Relaxed structures from a DFT study of Sb on As's site at the intrinsic stacking fault on (111) in AlAs (F-43m)

They can include metastable forms and reference structures, such as a clean host or a free molecule. Learned potentials proposed many of the starting structures, and made any amorphous part.

A guest at one site (Al96As95Sb), relaxed in r2SCAN:
192
Lattice="12.0466 -6.9551 0 0 13.9102 0 0 0 26.2534" pbc="T T T"
As 6.018 -3.474 2.439
As 10.038 -3.477 2.441
As 0 0 2.442
As 4.016 0.001 2.441
As 8.031 0 2.446
As 2.009 3.478 2.441
As 6.029 3.481 2.439
As 10.039 3.477 2.441
As 0 6.949 2.439
As 4.015 6.955 2.446
As 8.03 6.956 2.441
As 2.007 10.432 2.441
Al 8.025 -4.633 3.25
Al 2.009 -1.16 3.257
Al 6.022 -1.158 3.262
Al 10.038 -1.161 3.263
Al 0 2.32 3.257
Al 4.021 2.322 3.25
Al 8.033 2.319 3.262
Al 2.008 5.794 3.263
Al 6.025 5.797 3.262
Al 10.038 5.796 3.257
Al 0 9.267 3.25
Al 4.014 9.274 3.263
As 8.019 -4.63 5.704
As 2.009 -1.16 5.714
As 6.021 -1.157 5.722
As 10.039 -1.163 5.722
As 0 2.319 5.714
As 4.028 2.325 5.704
As 8.035 2.32 5.722
As 2.009 5.792 5.722
As 6.026 5.798 5.722
As 10.039 5.795 5.714
As 0 9.259 5.704
As 4.013 9.275 5.722
Al 10.025 -5.788 6.512
Al 4.014 -2.317 6.542
Al 8.028 -2.318 6.538
Al 2.023 1.167 6.512
Al 6.026 1.162 6.538
Al 10.04 1.156 6.538
Al 0 4.634 6.542
Al 4.02 4.637 6.538
Al 8.034 4.638 6.541
Al 2.007 8.111 6.538
Al 6.021 8.117 6.538
Al 0.001 11.575 6.511
As 10.017 -5.783 8.96
As 4.013 -2.317 9.003
As 8.028 -2.319 8.997
As 2.031 1.172 8.96
As 6.026 1.162 8.997
As 10.042 1.155 8.997
As 0.001 4.633 9.003
As 4.021 4.636 8.997
As 8.035 4.638 9.002
As 2.006 8.11 8.997
As 6.022 8.117 8.997
As 0.001 11.565 8.96
Al 0.001 0 9.674
Al 6.021 -3.476 9.829
Al 10.035 -3.478 9.823
Al 4.019 0.003 9.823
Al 8.032 -0.001 9.821
Al 2.014 3.477 9.823
Al 6.028 3.479 9.829
Al 10.042 3.472 9.823
Al 0.001 6.951 9.829
Al 4.017 6.955 9.821
Al 8.029 6.958 9.823
Al 2.007 10.428 9.823
As 6.018 -3.475 12.296
As 10.018 -3.444 12.293
Sb 0.002 -0.002 12.286
As 4.058 0.001 12.293
As 8.032 -0.001 12.287
As 10.021 3.44 12.292
As 2.031 3.512 12.292
As 6.031 3.48 12.297
As 0.001 6.947 12.297
As 4.017 6.954 12.287
As 7.991 6.956 12.292
As 2.028 10.395 12.293
Al 4.012 -2.317 13.126
Al 8.015 -2.302 13.122
Al 10.033 1.135 13.122
Al 6.048 1.164 13.122
Al 0.001 4.631 13.126
Al 8.036 4.638 13.126
Al 4.034 4.653 13.122
Al 2.015 8.09 13.122
Al 6.001 8.119 13.122
Al 9.924 -5.73 13.168
Al 2.126 1.226 13.169
Al 0.001 11.455 13.169
As 10.019 -5.785 15.623
As 4.012 -2.316 15.594
As 8.027 -2.316 15.59
As 2.029 1.17 15.623
As 6.03 1.161 15.59
As 10.039 1.152 15.59
As 0.001 4.63 15.594
As 4.022 4.639 15.59
As 8.037 4.639 15.594
As 2.009 8.108 15.59
As 6.019 8.116 15.59
As 0.001 11.567 15.623
Al 6.021 -3.476 16.409
Al 10.033 -3.468 16.423
Al 0.001 -0.001 16.39
Al 4.03 0 16.424
Al 8.032 -0.001 16.412
Al 2.016 3.488 16.423
Al 6.028 3.479 16.409
Al 10.034 3.465 16.424
Al 0.001 6.95 16.409
Al 4.017 6.955 16.412
Al 8.02 6.955 16.423
Al 2.015 10.421 16.424
As 6.024 -3.478 18.868
As 10.038 -3.473 18.878
As 0.001 -0.001 18.854
As 4.021 -0.002 18.878
As 8.032 -0.001 18.87
As 2.009 3.483 18.878
As 6.024 3.477 18.868
As 10.035 3.473 18.878
As 0 6.955 18.868
As 4.016 6.955 18.87
As 8.026 6.953 18.878
As 2.012 10.428 18.878
Al 8.03 -4.636 19.689
Al 2.007 -1.159 19.683
Al 6.027 -1.162 19.692
Al 10.04 -1.155 19.692
Al 0.001 2.316 19.683
Al 4.017 2.319 19.689
Al 8.028 2.316 19.692
Al 2.008 5.8 19.692
Al 6.02 5.793 19.692
Al 10.041 5.796 19.683
Al 0 9.272 19.689
Al 4.02 9.271 19.692
As 8.03 -4.636 22.147
As 2.006 -1.158 22.142
As 6.025 -1.16 22.148
As 10.039 -1.158 22.148
As 0 2.317 22.141
As 4.016 2.319 22.147
As 8.03 2.317 22.148
As 2.008 5.797 22.148
As 6.022 5.795 22.148
As 10.04 5.797 22.142
As 0 9.273 22.147
As 4.017 9.273 22.148
Al 10.039 -5.796 22.961
Al 4.014 -2.318 22.96
Al 8.032 -2.318 22.965
Al 2.007 1.159 22.961
Al 6.023 1.159 22.965
Al 10.039 1.16 22.965
Al 0 4.635 22.96
Al 4.015 4.637 22.965
Al 8.032 4.637 22.96
Al 2.008 8.115 22.965
Al 6.024 8.114 22.965
Al 0 11.592 22.961
As 10.039 -5.796 25.419
As 4.013 -2.317 25.417
As 8.03 -2.318 25.423
As 2.007 1.159 25.419
As 6.024 1.16 25.423
As 10.038 1.159 25.423
As 0 4.635 25.417
As 4.016 4.637 25.423
As 8.033 4.638 25.417
As 2.007 8.114 25.423
As 6.022 8.115 25.423
As 0 11.592 25.419
Al 6.02 -3.476 26.236
Al 10.039 -3.477 26.237
Al 0 0 26.237
Al 4.015 0 26.237
Al 8.031 0 26.241
Al 2.007 3.478 26.237
Al 6.026 3.48 26.236
Al 10.039 3.478 26.237
Al 0 6.952 26.236
Al 4.015 6.955 26.241
Al 8.031 6.955 26.237
Al 2.007 10.433 26.237

A guest at one site (Al96As95Sb), relaxed in r2SCAN:
192
Lattice="12.0466 -6.9551 0 0 13.9102 0 0 0 26.2534" pbc="T T T"
As 6.023 -3.477 2.444
As 10.04 -3.478 2.448
As 0.001 0 2.446
As 4.016 0 2.445
As 8.031 0.001 2.444
As 2.008 3.477 2.446
As 6.023 3.477 2.448
As 10.04 3.478 2.444
As 0 6.954 2.444
As 4.017 6.954 2.444
As 8.032 6.956 2.444
As 2.008 10.433 2.448
Al 8.03 -4.636 3.261
Al 2.008 -1.158 3.264
Al 6.024 -1.159 3.262
Al 10.038 -1.158 3.261
Al 0.001 2.318 3.264
Al 4.016 2.318 3.264
Al 8.033 2.319 3.262
Al 2.009 5.796 3.262
Al 6.025 5.797 3.262
Al 10.039 5.796 3.262
Al 0.001 9.272 3.261
Al 4.016 9.272 3.261
As 8.029 -4.635 5.719
As 2.008 -1.159 5.721
As 6.024 -1.159 5.721
As 10.037 -1.158 5.719
As 0.001 2.318 5.721
As 4.016 2.318 5.721
As 8.035 2.32 5.719
As 2.008 5.796 5.721
As 6.027 5.798 5.719
As 10.04 5.796 5.721
As 0.001 9.27 5.719
As 4.016 9.27 5.719
Al 10.036 -5.794 6.533
Al 8.031 -2.318 6.539
Al 12.044 -2.316 6.533
Al 2.008 1.159 6.54
Al 6.027 1.161 6.533
Al 10.04 1.159 6.539
Al 4.02 4.639 6.533
Al 8.032 4.637 6.539
Al 2.008 8.114 6.539
Al 6.024 8.114 6.539
Al 0.001 11.588 6.533
Al 4.016 11.588 6.533
As 10.032 -5.793 8.988
As 8.032 -2.319 8.998
As 12.04 -2.313 8.988
As 2.008 1.159 8.997
As 6.031 1.163 8.988
As 10.039 1.159 8.997
As 4.023 4.642 8.988
As 8.031 4.636 8.998
As 2.008 8.115 8.998
As 6.024 8.114 8.997
As 0 11.583 8.988
As 4.017 11.583 8.988
Al 6.026 -3.478 9.822
Al 10.04 -3.478 9.824
Al 4.029 -0.008 9.797
Al 8.033 -0.001 9.822
Al 2.008 3.492 9.797
Al 6.023 3.477 9.824
Al 10.038 3.477 9.822
Al 12.035 6.948 9.797
Al 0.001 6.957 9.822
Al 4.016 6.957 9.822
Al 8.03 6.954 9.822
Al 2.008 10.434 9.824
As 6.027 -3.479 12.289
As 10.042 -3.479 12.293
As 4.038 -0.013 12.254
As 8.033 -0.002 12.289
As 2.008 3.503 12.254
As 6.02 3.476 12.293
As 10.036 3.476 12.289
As 12.024 6.942 12.254
As 0 6.958 12.289
As 4.015 6.958 12.289
As 8.029 6.953 12.289
As 2.008 10.436 12.293
Al 2.007 1.159 12.97
Al 4.02 -2.319 13.114
Al 8.033 -2.32 13.117
Al 6.026 1.155 13.114
Al 10.038 1.159 13.115
Al 0.002 4.641 13.114
Al 4.013 4.641 13.114
Al 8.028 4.635 13.118
Al 12.042 4.636 13.114
Al 2.008 8.117 13.117
Al 6.023 8.114 13.115
Al 10.036 8.11 13.114
As 8.037 -2.322 15.585
As 12.028 -2.282 15.584
Sb 2.007 1.159 15.584
As 6.064 1.157 15.584
As 10.038 1.159 15.581
As 8.025 4.633 15.585
As 12.024 4.602 15.584
As 4.034 4.673 15.584
As 2.008 8.121 15.585
As 6.023 8.114 15.581
As 9.998 8.112 15.584
As 4.038 11.558 15.584
Al 10.042 -3.48 16.407
Al 8.053 -0.008 16.408
Al 12.042 0.023 16.408
Al 6.02 3.476 16.407
Al 10.021 3.462 16.408
Al 8.008 6.947 16.408
Al 4.02 6.978 16.408
Al 2.008 10.436 16.407
Al 6.041 10.417 16.408
Al 4.132 -0.067 16.456
Al 2.008 3.612 16.456
Al 11.929 6.887 16.457
As 6.028 -3.479 18.868
As 10.038 -3.477 18.865
As 4.036 -0.012 18.903
As 8.035 -0.004 18.868
As 2.008 3.502 18.903
As 6.023 3.478 18.865
As 10.034 3.476 18.868
As 12.025 6.943 18.904
As 0.001 6.96 18.868
As 4.014 6.96 18.868
As 8.027 6.951 18.868
As 2.008 10.432 18.865
Al 12.042 -4.634 19.688
Al 6.04 -1.169 19.711
Al 10.043 -1.158 19.687
Al 4.019 2.321 19.688
Al 8.029 2.315 19.687
Al 12.044 2.321 19.687
Al 2.008 5.815 19.711
Al 6.019 5.797 19.687
Al 10.022 5.786 19.711
Al 4.018 9.277 19.687
Al 8.032 9.27 19.687
Al 2.008 12.746 19.688
As 8.033 -4.638 22.146
As 2.008 -1.16 22.147
As 10.041 -1.16 22.146
As -0.001 2.319 22.147
As 4.016 2.319 22.147
As 8.029 2.317 22.146
As 6.021 5.795 22.146
As 0 9.276 22.146
As 4.016 9.276 22.146
As 6.032 -1.164 22.163
As 2.008 5.806 22.163
As 10.03 5.791 22.164
Al 10.039 -5.796 22.967
Al 4.016 -2.318 22.967
Al 8.039 -2.323 22.972
Al 2.008 1.159 22.963
Al 6.024 1.159 22.967
Al 10.039 1.159 22.963
Al 0.001 4.637 22.967
Al 4.015 4.637 22.967
Al 8.024 4.632 22.972
Al 2.008 8.123 22.972
Al 6.024 8.114 22.963
Al 0 11.592 22.967
As 10.04 -5.795 25.425
As 4.016 -2.318 25.425
As 8.035 -2.32 25.428
As 2.008 1.159 25.422
As 6.023 1.16 25.425
As 10.039 1.159 25.421
As 0 4.637 25.425
As 4.016 4.636 25.425
As 8.028 4.635 25.428
As 2.008 8.118 25.428
As 6.024 8.114 25.421
As 0.001 11.592 25.425
Al 6.024 -3.478 26.24
Al 10.041 -3.478 26.245
Al 0.001 0 26.241
Al 4.016 0 26.241
Al 8.032 0 26.24
Al 2.008 3.477 26.241
Al 6.022 3.477 26.245
Al 10.039 3.477 26.24
Al 0 6.956 26.24
Al 4.016 6.956 26.24
Al 8.031 6.955 26.24
Al 2.008 10.435 26.245

A guest at one site (Al96As95Sb), relaxed in r2SCAN:
192
Lattice="12.0466 -6.9551 0 0 13.9102 0 0 0 26.2534" pbc="T T T"
As 6.021 -3.477 2.442
As 10.027 -3.47 2.426
As 0 0 2.437
As 4.017 0 2.437
As 8.03 0.002 2.442
As 2.008 3.479 2.437
As 6.036 3.485 2.426
As 10.042 3.478 2.442
As 0 6.953 2.443
As 4.017 6.953 2.443
As 8.033 6.957 2.442
As 2.008 10.419 2.426
Al 12.033 -4.628 3.235
Al 4.031 2.327 3.235
Al 2.008 12.734 3.235
Al 8.03 -4.635 3.26
Al 6.023 -1.158 3.261
Al 10.037 -1.158 3.26
Al 8.033 2.321 3.26
Al 2.008 5.795 3.261
Al 6.026 5.797 3.26
Al 10.04 5.797 3.261
Al 0.001 9.271 3.26
Al 4.015 9.271 3.26
As 8.031 -4.636 5.719
As 12.024 -4.623 5.686
As 6.027 -1.16 5.722
As 10.039 -1.159 5.72
As 4.04 2.332 5.686
As 8.032 2.32 5.719
As 2.009 5.799 5.722
As 6.025 5.796 5.719
As 10.037 5.795 5.722
As 0.001 9.273 5.719
As 4.016 9.273 5.72
As 2.009 12.724 5.685
Al 2.009 1.159 6.39
Al 4.021 -2.319 6.539
Al 8.034 -2.319 6.545
Al 6.027 1.156 6.539
Al 10.04 1.159 6.537
Al 0.002 4.641 6.539
Al 4.015 4.641 6.539
Al 8.029 4.636 6.544
Al 12.043 4.636 6.539
Al 2.008 8.117 6.545
Al 6.024 8.115 6.537
Al 10.037 8.111 6.539
As 8.037 -2.321 9.005
As 12.026 -2.284 9.001
Sb 2.009 1.159 8.995
As 6.065 1.16 9.001
As 10.04 1.159 8.995
As 8.027 4.634 9.004
As 12.028 4.601 9.001
As 4.037 4.672 9.001
As 2.009 8.12 9.004
As 6.024 8.115 8.995
As 9.999 8.115 9.001
As 4.036 11.556 9.001
Al 10.041 -3.478 9.837
Al 8.054 -0.005 9.83
Al 12.04 0.022 9.83
Al 6.023 3.477 9.837
Al 10.024 3.46 9.83
Al 4.023 6.977 9.83
Al 8.009 6.95 9.83
Al 2.008 10.435 9.837
Al 6.04 10.416 9.83
Al 4.133 -0.067 9.875
Al 2.008 3.613 9.875
Al 11.93 6.888 9.875
As 6.028 -3.48 12.298
As 10.043 -3.48 12.303
As 4.036 -0.012 12.329
As 8.036 -0.003 12.298
As 2.008 3.501 12.329
As 6.019 3.475 12.303
As 10.035 3.475 12.298
As 12.026 6.943 12.329
As 0 6.96 12.298
As 4.016 6.96 12.298
As 8.027 6.953 12.298
As 2.008 10.437 12.303
Al 8.034 -2.32 13.125
Al 12.041 -2.308 13.139
Al 2.008 1.159 13.104
Al 6.036 1.159 13.139
Al 10.039 1.159 13.126
Al 4.022 4.647 13.139
Al 8.028 4.635 13.124
Al 12.041 4.626 13.139
Al 2.008 8.118 13.125
Al 6.023 8.114 13.126
Al 10.027 8.114 13.139
Al 4.022 11.581 13.139
As 10.034 -5.793 15.601
As 8.03 -2.317 15.591
As 12.042 -2.316 15.601
As 2.008 1.159 15.576
As 6.028 1.162 15.601
As 10.039 1.159 15.592
As 4.02 4.639 15.601
As 8.033 4.638 15.591
As 2.008 8.113 15.591
As 6.023 8.114 15.592
As 0 11.587 15.601
As 4.015 11.587 15.601
Al 6.025 -3.479 16.412
Al 10.035 -3.475 16.416
Al 0.001 0.001 16.404
Al 4.014 0.001 16.404
Al 8.034 0 16.412
Al 2.008 3.476 16.404
Al 6.028 3.48 16.415
Al 10.037 3.476 16.412
Al -0.001 6.958 16.413
Al 4.016 6.958 16.412
Al 8.029 6.955 16.412
Al 2.008 10.428 16.416
As 6.024 -3.478 18.869
As 10.037 -3.477 18.872
As 0.001 0.001 18.862
As 4.014 0.001 18.862
As 8.032 0 18.869
As 2.007 3.476 18.862
As 6.024 3.478 18.872
As 10.038 3.477 18.869
As -0.001 6.956 18.869
As 4.015 6.956 18.869
As 8.03 6.955 18.869
As 2.007 10.431 18.872
Al 8.03 -4.637 19.687
Al 2.008 -1.158 19.683
Al 6.022 -1.158 19.681
Al 10.039 -1.158 19.687
Al 0 2.318 19.683
Al 4.015 2.318 19.683
Al 8.031 2.318 19.687
Al 2.008 5.794 19.681
Al 6.023 5.797 19.687
Al 10.04 5.797 19.681
Al -0.001 9.274 19.687
Al 4.016 9.274 19.687
As 8.03 -4.637 22.144
As 2.008 -1.159 22.141
As 6.021 -1.158 22.139
As 10.038 -1.158 22.144
As 0 2.318 22.141
As 4.015 2.318 22.141
As 8.032 2.319 22.144
As 2.008 5.794 22.139
As 6.024 5.797 22.144
As 10.041 5.797 22.139
As -0.001 9.273 22.144
As 4.016 9.273 22.144
Al 10.039 -5.796 22.958
Al 4.015 -2.318 22.958
Al 8.028 -2.317 22.957
Al 2.008 1.159 22.96
Al 6.023 1.159 22.958
Al 10.039 1.159 22.963
Al 0 4.637 22.958
Al 4.015 4.637 22.958
Al 8.034 4.639 22.957
Al 2.008 8.111 22.957
Al 6.023 8.115 22.963
Al 0 11.592 22.958
As 10.039 -5.795 25.416
As 4.015 -2.319 25.416
As 8.026 -2.315 25.414
As 2.008 1.159 25.418
As 6.024 1.16 25.416
As 10.039 1.159 25.421
As -0.001 4.637 25.416
As 4.016 4.637 25.416
As 8.037 4.64 25.414
As 2.008 8.108 25.414
As 6.023 8.115 25.421
As 0 11.592 25.416
Al 6.022 -3.477 26.237
Al 10.033 -3.474 26.225
Al -0.001 0 26.233
Al 4.017 0 26.233
Al 8.03 0.001 26.237
Al 2.008 3.479 26.233
Al 6.029 3.481 26.225
Al 10.04 3.478 26.237
Al 0 6.954 26.237
Al 4.016 6.954 26.237
Al 8.032 6.957 26.237
Al 2.008 10.427 26.225

A guest at one site (Al96As95Sb), relaxed in r2SCAN:
192
Lattice="12.0466 -6.9551 0 0 13.9102 0 0 0 26.2534" pbc="T T T"
As 6.027 -3.478 2.445
As 10.018 -3.44 2.444
Sb -0.001 0.003 2.444
As 4.055 0.002 2.444
As 8.03 0.003 2.44
As 10.019 3.445 2.444
As 2.028 3.515 2.444
As 6.018 3.478 2.445
As -0.001 6.962 2.446
As 4.015 6.958 2.44
As 7.99 6.957 2.444
As 2.027 10.4 2.444
Al 8.032 -4.635 3.27
Al 2.124 -1.224 3.315
Al 6.045 -1.163 3.267
Al 10.033 -1.135 3.268
Al 4.015 2.32 3.27
Al 8.014 2.305 3.267
Al 0 2.457 3.315
Al 9.922 5.731 3.315
Al 2.013 5.82 3.268
Al 6.001 5.792 3.267
Al 0 9.277 3.27
Al 4.031 9.26 3.267
As 8.03 -4.634 5.728
As 6.027 -1.161 5.729
As 10.04 -1.153 5.729
As 4.016 2.321 5.728
As 8.026 2.319 5.729
As 2.006 5.803 5.729
As 6.019 5.795 5.729
As 0 9.274 5.728
As 4.02 9.274 5.729
As 2.028 -1.169 5.763
As 0 2.345 5.763
As 10.018 5.786 5.763
Al 10.035 -5.792 6.548
Al 8.034 -2.315 6.548
Al 2.011 1.163 6.548
Al 6.022 1.157 6.548
Al 10.036 1.164 6.548
Al 4.012 4.64 6.548
Al 2.01 8.119 6.548
Al 6.024 8.112 6.548
Al 0 11.59 6.548
Al 4.031 -2.326 6.571
Al 8.015 4.629 6.571
Al 0 4.657 6.571
As 10.038 -5.794 9.007
As 4.024 -2.322 9.022
As 8.033 -2.317 9.006
As 2.008 1.161 9.007
As 6.022 1.159 9.006
As 10.038 1.162 9.006
As 0 4.648 9.023
As 4.013 4.638 9.006
As 8.022 4.633 9.023
As 2.008 8.118 9.006
As 6.024 8.114 9.006
As 0 11.592 9.007
Al 6.03 -3.48 9.838
Al 10.039 -3.476 9.833
Al 0 0.001 9.83
Al 4.016 0.001 9.833
Al 8.031 0.001 9.831
Al 2.007 3.48 9.833
Al 6.016 3.475 9.839
Al 10.038 3.479 9.833
Al 0 6.965 9.839
Al 4.016 6.956 9.831
Al 8.031 6.956 9.833
Al 2.008 10.434 9.833
As 6.026 -3.479 12.302
As 10.039 -3.478 12.298
As 0 0 12.296
As 4.016 0.001 12.298
As 8.031 0 12.296
As 2.008 3.477 12.298
As 6.021 3.476 12.302
As 10.039 3.478 12.298
As 0 6.959 12.302
As 4.016 6.955 12.296
As 8.031 6.956 12.298
As 2.008 10.433 12.298
Al 10.039 -5.796 13.121
Al 4.016 -2.318 13.119
Al 8.032 -2.318 13.123
Al 2.007 1.159 13.121
Al 6.023 1.158 13.123
Al 10.038 1.16 13.123
Al 0 4.637 13.119
Al 4.014 4.638 13.123
Al 8.031 4.637 13.119
Al 2.009 8.115 13.123
Al 6.023 8.113 13.123
Al 0 11.592 13.121
As 10.039 -5.796 15.586
As 4.015 -2.318 15.583
As 8.031 -2.318 15.588
As 2.008 1.159 15.586
As 6.024 1.159 15.588
As 10.039 1.158 15.588
As 0 4.635 15.583
As 4.016 4.637 15.588
As 8.033 4.637 15.583
As 2.009 8.114 15.588
As 6.023 8.114 15.587
As 0 11.592 15.586
Al 6.022 -3.477 16.4
Al 10.04 -3.478 16.402
Al 0.001 0 16.403
Al 4.016 -0.001 16.402
Al 8.032 0 16.406
Al 2.008 3.478 16.402
Al 6.026 3.478 16.4
Al 10.039 3.477 16.402
Al 0.001 6.952 16.4
Al 4.016 6.955 16.406
Al 8.031 6.954 16.402
Al 2.009 10.432 16.402
As 6.019 -3.475 18.857
As 10.038 -3.478 18.859
As 0 0 18.861
As 4.016 0 18.859
As 8.031 0 18.863
As 2.009 3.478 18.859
As 6.029 3.48 18.857
As 10.039 3.477 18.859
As 0 6.949 18.857
As 4.016 6.955 18.863
As 8.031 6.956 18.859
As 2.008 10.432 18.859
Al 8.026 -4.634 19.668
Al 2.009 -1.16 19.676
Al 6.023 -1.158 19.679
Al 10.039 -1.161 19.679
Al 0 2.319 19.676
Al 4.021 2.321 19.669
Al 8.033 2.319 19.679
Al 2.008 5.795 19.679
Al 6.025 5.797 19.679
Al 10.038 5.795 19.676
Al 0 9.267 19.669
Al 4.015 9.274 19.679
As 8.019 -4.629 22.123
As 2.008 -1.159 22.133
As 6.022 -1.157 22.138
As 10.038 -1.161 22.138
As 0 2.319 22.133
As 4.027 2.326 22.123
As 8.033 2.319 22.138
As 2.008 5.794 22.138
As 6.025 5.798 22.138
As 10.039 5.796 22.133
As 0 9.261 22.123
As 4.013 9.275 22.138
Al 10.025 -5.787 22.932
Al 2.022 1.168 22.932
Al 0 11.576 22.932
Al 4.015 -2.317 22.956
Al 8.029 -2.317 22.956
Al 6.025 1.161 22.956
Al 10.039 1.157 22.956
Al 0 4.636 22.956
Al 4.018 4.638 22.956
Al 8.032 4.638 22.956
Al 2.007 8.113 22.956
Al 6.022 8.117 22.956
As 10.016 -5.781 25.382
As 4.018 -2.318 25.416
As 8.03 -2.317 25.416
As 2.031 1.174 25.382
As 6.024 1.161 25.415
As 10.039 1.16 25.416
As 0 4.641 25.417
As 4.016 4.638 25.416
As 8.029 4.637 25.416
As 2.007 8.115 25.415
As 6.023 8.116 25.415
As 0 11.567 25.382
Al 0 0.002 26.091
Al 6.025 -3.477 26.239
Al 10.04 -3.472 26.235
Al 4.018 -0.002 26.235
Al 8.031 0.002 26.234
Al 2.006 3.483 26.235
Al 6.021 3.478 26.239
Al 10.034 3.478 26.235
Al 0 6.959 26.239
Al 4.015 6.957 26.234
Al 8.028 6.953 26.235
Al 2.012 10.434 26.235

A guest at one site (Al96As95Sb), relaxed in r2SCAN:
192
Lattice="12.0466 -6.9551 0 0 13.9102 0 0 0 26.2534" pbc="T T T"
Al 4.132 -0.066 0.036
Al 2.008 3.614 0.036
Al 11.929 6.888 0.036
As 10.038 -3.476 2.449
As 6.024 3.479 2.449
As 2.008 10.433 2.449
As 6.028 -3.478 2.45
As 4.037 -0.011 2.484
As 8.034 -0.002 2.45
As 2.008 3.503 2.485
As 10.034 3.477 2.45
As 12.026 6.944 2.485
As 0.001 6.961 2.45
As 4.014 6.961 2.45
As 8.028 6.953 2.45
Al 12.043 -4.634 3.27
Al 6.039 -1.167 3.293
Al 10.043 -1.157 3.269
Al 4.019 2.321 3.27
Al 8.03 2.316 3.269
Al 12.044 2.322 3.269
Al 2.008 5.815 3.293
Al 6.02 5.798 3.269
Al 10.023 5.788 3.293
Al 4.018 9.277 3.269
Al 8.032 9.271 3.269
Al 2.008 12.748 3.27
As 8.033 -4.638 5.728
As 2.008 -1.159 5.729
As 6.032 -1.163 5.746
As 10.041 -1.159 5.728
As -0.001 2.319 5.729
As 4.016 2.319 5.729
As 8.03 2.317 5.728
As 2.008 5.807 5.746
As 6.021 5.796 5.728
As 10.03 5.792 5.746
As 0 9.276 5.728
As 4.016 9.276 5.728
Al 10.039 -5.796 6.549
Al 4.016 -2.318 6.549
Al 2.008 1.16 6.545
Al 6.024 1.159 6.549
Al 10.039 1.16 6.545
Al 0.001 4.638 6.549
Al 4.015 4.638 6.549
Al 6.023 8.115 6.545
Al 0 11.593 6.549
Al 8.039 -2.322 6.554
Al 8.024 4.633 6.554
Al 2.008 8.124 6.554
As 10.039 -5.795 9.006
As 4.015 -2.318 9.006
As 8.034 -2.32 9.009
As 2.008 1.159 9.003
As 6.023 1.16 9.006
As 10.039 1.159 9.002
As 0 4.637 9.006
As 4.016 4.637 9.006
As 8.028 4.635 9.01
As 2.008 8.118 9.01
As 6.024 8.115 9.002
As 0.001 11.592 9.006
Al 6.024 -3.478 9.828
Al 10.041 -3.478 9.833
Al 0.001 0 9.829
Al 4.016 0 9.829
Al 8.032 0.001 9.828
Al 2.008 3.478 9.829
Al 6.022 3.477 9.833
Al 10.039 3.477 9.828
Al 0 6.956 9.828
Al 4.016 6.956 9.828
Al 8.031 6.956 9.828
Al 2.008 10.435 9.833
As 6.023 -3.479 12.293
As 10.039 -3.478 12.297
As 0.001 0 12.294
As 4.016 0 12.294
As 8.032 0.001 12.293
As 2.008 3.477 12.294
As 6.024 3.477 12.297
As 10.04 3.476 12.293
As -0.001 6.955 12.293
As 4.017 6.955 12.293
As 8.031 6.956 12.293
As 2.008 10.433 12.297
Al 10.039 -5.797 13.117
Al 4.016 -2.318 13.117
Al 8.029 -2.317 13.115
Al 2.008 1.159 13.118
Al 6.024 1.158 13.117
Al 10.039 1.159 13.119
Al 0.001 4.637 13.117
Al 4.015 4.637 13.117
Al 8.033 4.638 13.115
Al 2.008 8.112 13.115
Al 6.024 8.114 13.119
Al 0 11.592 13.117
As 10.039 -5.795 15.582
As 4.016 -2.319 15.582
As 8.026 -2.315 15.579
As 2.008 1.159 15.583
As 6.024 1.16 15.582
As 10.039 1.159 15.585
As 0 4.637 15.582
As 4.017 4.637 15.582
As 8.037 4.64 15.579
As 2.008 8.108 15.579
As 6.024 8.114 15.585
As 0.001 11.591 15.582
Al 6.023 -3.477 16.401
Al 10.034 -3.474 16.39
Al 0 -0.001 16.398
Al 4.017 -0.001 16.398
Al 8.031 0.001 16.401
Al 2.008 3.479 16.398
Al 6.029 3.481 16.391
Al 10.041 3.478 16.401
Al 0 6.954 16.401
Al 4.017 6.954 16.401
Al 8.032 6.956 16.401
Al 2.008 10.426 16.391
As 10.027 -3.47 18.844
As 6.035 3.485 18.844
As 2.008 10.419 18.844
As 6.021 -3.477 18.86
As 0 0 18.855
As 4.016 0 18.855
As 8.03 0.002 18.86
As 2.008 3.478 18.855
As 10.041 3.478 18.86
As 0 6.953 18.86
As 4.017 6.953 18.86
As 8.033 6.957 18.86
Al 8.03 -4.635 19.677
Al 12.033 -4.628 19.653
Al 6.023 -1.158 19.677
Al 10.037 -1.158 19.677
Al 4.03 2.327 19.653
Al 8.033 2.32 19.677
Al 2.008 5.795 19.677
Al 6.026 5.797 19.677
Al 10.04 5.797 19.677
Al 0.001 9.272 19.677
Al 4.015 9.272 19.677
Al 2.008 12.735 19.653
As 8.031 -4.635 22.137
As 12.024 -4.623 22.104
As 6.026 -1.16 22.138
As 10.038 -1.158 22.137
As 4.039 2.332 22.104
As 8.032 2.32 22.137
As 2.008 5.799 22.138
As 6.024 5.797 22.137
As 10.037 5.795 22.138
As 0 9.273 22.137
As 4.015 9.274 22.137
As 2.008 12.725 22.104
Al 2.008 1.16 22.813
Al 4.02 -2.318 22.956
Al 8.033 -2.319 22.96
Al 6.026 1.157 22.956
Al 10.039 1.16 22.956
Al 0.002 4.642 22.956
Al 4.014 4.642 22.956
Al 8.029 4.636 22.96
Al 12.042 4.637 22.956
Al 2.008 8.117 22.96
Al 6.023 8.115 22.956
Al 10.036 8.112 22.956
As 8.035 -2.32 25.42
As 12.026 -2.283 25.419
Sb 2.007 1.161 25.419
As 6.063 1.161 25.419
As 10.039 1.16 25.415
As 8.027 4.635 25.42
As 12.027 4.603 25.419
As 4.036 4.673 25.419
As 2.008 8.12 25.42
As 6.023 8.116 25.415
As 9.999 8.116 25.419
As 4.035 11.558 25.419
Al 10.04 -3.477 26.245
Al 8.053 -0.005 26.242
Al 12.041 0.023 26.242
Al 6.022 3.478 26.245
Al 10.022 3.463 26.242
Al 4.021 6.978 26.242
Al 8.009 6.95 26.242
Al 2.008 10.435 26.245
Al 6.04 10.418 26.242
